Relaxed structures from a DFT study of the aqueous cleavage of the Si-Si bond of Si(BH3⁻)(SiH3)(OH)-SiH3 (a cluster model of silicon with boron) by OH⁻; 3 further explicit waters

They can include metastable forms and fragments. Learned potentials proposed many of the starting structures.

The reactants' complex (1 B, 17 H, 5 O and 3 Si atoms, charge -2, singlet), relaxed in B3LYP-D4 in a continuum of water:
26
pbc="F F F"
B -2.609 -0.818 -0.434
Si -0.613 -0.692 -0.202
O 0.099 0.745 -0.611
Si 0.53 -2.412 -1.373
Si 0.052 -1.201 2.022
O 2.676 0.844 -0.358
O -0.848 1.733 -2.848
O -0.382 2.684 1.061
O 2.223 2.27 2.012
H -2.894 -0.586 -1.62
H -2.987 -1.958 -0.129
H -3.159 0.018 0.299
H -0.483 1.348 -1.987
H 0.1 -3.785 -0.957
H 2.019 -2.398 -1.206
H 0.311 -2.366 -2.855
H 1.53 -1.214 2.258
H -0.428 -2.548 2.468
H -0.491 -0.239 3.033
H 2.978 -0.07 -0.247
H -1.734 1.349 -2.921
H 1.284 2.476 1.803
H -0.244 1.921 0.402
H -1.096 2.387 1.644
H 1.665 0.773 -0.487
H 2.504 1.739 1.233

The products' complex (1 B, 17 H, 5 O and 3 Si atoms, charge -2, singlet), relaxed in B3LYP-D4 in a continuum of water:
26
pbc="F F F"
B 0.436 2.326 0.595
Si 1.024 0.428 0.794
O 2.559 0.411 1.569
Si -0.322 -0.838 2.329
Si -3.116 0.837 -0.794
O 3.236 -2.018 -0.894
O -0.337 -2.618 -0.885
O 1.137 -0.48 -0.563
O 0.606 0.81 -2.778
H 0.409 2.888 1.701
H 1.222 2.923 -0.16
H -0.698 2.338 0.097
H 2.956 -0.467 1.669
H -0.462 -0.176 3.668
H 0.212 -2.204 2.644
H -1.73 -1.072 1.88
H -4.385 0.179 -1.207
H -3.247 1.281 0.614
H -2.008 -0.133 -0.926
H 2.43 -1.424 -0.756
H 0.206 -1.777 -0.741
H -1.257 -2.318 -0.859
H 0.813 0.324 -1.913
H 2.876 -2.916 -0.915
H 0.322 1.691 -2.492
H -2.881 2.005 -1.675

An intermediate (1 B, 17 H, 5 O and 3 Si atoms, charge -2, singlet), relaxed in B3LYP-D4 in a continuum of water:
26
pbc="F F F"
B -2.211 -1.684 -0.071
Si -0.978 -0.305 0.656
O -0.564 0.959 -0.398
Si -1.731 0.941 2.533
Si 0.185 -0.098 -3.458
O 2.272 0.807 2.211
O 0.485 -1.009 1.154
O 1.315 2.686 0.472
O 1.87 -2.271 -0.874
H -3.242 -1.127 -0.47
H -2.489 -2.487 0.829
H -1.655 -2.272 -1.008
H -0.359 0.684 -1.349
H -2.014 0.065 3.711
H -0.763 1.974 3.01
H -3.005 1.669 2.251
H -0.912 -0.658 -4.363
H 1.017 0.549 -4.566
H 1.004 -1.395 -3.391
H 3.183 0.568 1.982
H 1.913 2.881 -0.266
H 1.369 -1.826 -0.15
H 1.148 -0.4 1.563
H 0.619 2.086 0.09
H 2.035 1.544 1.593
H 1.512 -1.882 -1.692

An intermediate (1 B, 17 H, 5 O and 3 Si atoms, charge -2, singlet), relaxed in B3LYP-D4 in a continuum of water:
26
pbc="F F F"
B 2.379 1.36 -0.405
Si 0.597 0.412 -0.277
O -0.682 0.913 0.807
Si 0.11 -1.314 -1.814
Si -0.593 1.984 -1.915
O 0.485 0.023 3.535
O 1.062 -0.83 1.106
O -1.008 -2.571 1.461
O -2.91 -0.601 0.54
H 2.564 1.848 -1.53
H 3.31 0.582 -0.128
H 2.362 2.277 0.436
H -0.495 0.69 1.736
H -1.355 -1.596 -1.972
H 0.717 -2.673 -1.594
H 0.564 -0.918 -3.186
H -0.509 3.428 -1.463
H -0.044 2.094 -3.321
H -2.081 1.872 -2.197
H -0.111 -0.648 3.899
H 1.941 -1.194 0.926
H 0.81 -0.369 2.673
H -0.209 -1.996 1.334
H -1.748 -1.999 1.173
H -3.023 -0.791 -0.403
H -2.132 0.018 0.579
